Relaxed point defects in In2Te5 (I4/m)

Each is one defect in a periodic cell, named by the atoms that it adds and removes. Nearby atoms may have rearranged, and its site needn't be the most stable one. Unless it was free, the lattice is the bulk crystal's, which may come from another functional.

One In vacancy (In15Te40, charge +3), relaxed in r2SCAN+rVV10:
55
Lattice="8.0993 -8.0993 7.3512 8.0993 8.0993 7.3512 -8.0993 -8.0993 7.3512" pbc="T T T"
Te -3.971 -4.015 3.658
Te -1.383 -2.412 3.672
Te 2.515 -1.507 3.678
In 0.033 -4.055 5.501
In 4.006 0.014 5.522
Te 6.589 -5.684 7.065
Te 2.569 -6.544 7.236
Te -1.584 -5.544 7.296
Te 5.576 -1.552 7.311
Te 1.581 -2.626 7.39
Te -0.03 -0.07 7.358
Te 2.535 1.533 7.382
Te 6.509 2.627 7.39
Te -5.41 -6.388 7.457
Te 8.188 -7.752 7.954
In -3.945 -8.168 9.222
In 3.989 -7.995 9.168
In -0.067 -4.081 9.184
In 4.128 0.028 9.184
In 8.173 4.11 9.166
Te 11.924 -4.177 10.852
Te 2.5 -9.571 10.963
Te 5.579 -6.545 11.045
Te 6.471 -2.551 10.978
Te -1.589 -2.493 10.959
Te 10.492 -1.52 11.021
Te 2.488 -1.442 11.023
Te 9.59 2.474 10.994
Te -1.4 -10.626 11.07
Te -2.477 -6.612 11.051
Te 9.541 -5.807 11.074
Te 1.381 -5.64 11.058
Te 5.67 1.453 11.056
Te 4.061 -3.975 11.446
In 8.03 -4.11 12.729
In 4.065 -8.139 12.826
In -0.105 -3.972 12.836
In 12.182 -0.119 12.849
In 4.023 0.045 12.893
In 0.196 -12.068 12.964
Te 0.058 -8.1 14.217
Te 2.563 -6.508 14.624
Te 9.634 -2.643 14.604
Te 1.544 -2.459 14.621
Te 8.097 -0.066 14.631
Te 5.449 -9.727 14.692
Te 6.532 -5.569 14.712
Te 5.498 -1.606 14.665
Te 1.555 -10.452 14.795
Te 13.739 -1.46 14.829
In 3.989 -8.123 16.526
In 8.121 -4.079 16.529
Te 5.626 -6.706 18.359
Te 9.67 -5.581 18.409
Te 4.115 -4.109 18.421
